Relaxed point defects in Ag2HgGeSe2S2 (C2)

Each is one defect in a periodic cell, named by the atoms that it adds and removes. Nearby atoms may have rearranged, and its site needn't be the most stable one. Unless it was free, the lattice is the bulk crystal's, which may come from another functional.

One Ag vacancy (Ag15Ge8Hg8S16Se16), relaxed in r2SCAN+rVV10:
63
Lattice="5.0442 0 -10.3666 -10.4556 0 -5.2952 2.8893 11.3735 20.8451" pbc="T T T"
Se -5.839 1.264 -11.294
Ag -5.397 0.105 -8.943
S -1.039 1.473 -8.57
Ge -2.733 2.717 -7.836
S -4.504 1.554 -7.14
Ag 0.099 0.233 -6.74
Se -1.828 4.08 -6.087
Se -8.345 0.98 -5.927
Hg -3.92 5.462 -5.256
Hg 2.562 2.634 -5.114
Se -6.017 4.127 -4.41
Se 0.435 1.284 -4.324
Ag -1.546 3.039 -3.662
S -3.486 1.514 -3.32
S 3.051 4.355 -3.182
Ge -5.26 2.689 -2.651
Ge 1.274 5.569 -2.586
S -7.038 1.422 -2.302
S -0.425 4.323 -1.869
Ag -8.856 2.936 -1.572
Ag -2.54 5.626 -1.559
Ag -2.491 0.099 -1.535
Ag 3.8 2.837 -1.354
Se -4.475 3.988 -0.801
Hg -6.536 5.486 -0.107
Hg 0.147 2.551 0.072
Se -2.064 1.256 0.819
Se -8.616 4.103 0.77
Se -2.08 6.879 0.766
Ag 2.472 5.843 1.511
Ag -4.023 2.866 1.643
S 0.507 4.362 1.971
Ge -1.254 5.587 2.601
S -3.009 10.03 3.222
S -2.999 4.39 3.301
S 3.456 7.266 3.298
Ag -4.994 5.885 3.569
Ag 1.587 8.861 3.869
Se -0.432 7.036 4.31
Hg -2.465 8.462 5.337
Se -4.556 6.927 5.983
Se 1.717 9.93 6.232
Ag -0.1 5.915 6.64
Ag 6.497 8.676 6.685
S 4.45 7.261 7.089
S -1.896 10.254 7.076
Ge 2.703 8.448 7.806
Ge -3.749 11.252 7.769
S -5.517 10.061 8.443
S 0.988 7.179 8.485
Ag -1.013 8.663 8.727
Se -2.945 6.979 9.522
Se 3.505 9.76 9.635
Hg 1.332 11.245 10.148
Hg -5.043 8.334 10.406
Se -0.62 9.74 11.171
Ag 3.946 8.622 11.982
S -4.54 10.048 12.31
S 1.946 7.182 12.393
Ge 0.2 8.435 12.994
Ge -6.294 11.269 12.985
Se 0.984 9.86 14.744
Hg -1.205 11.086 15.593
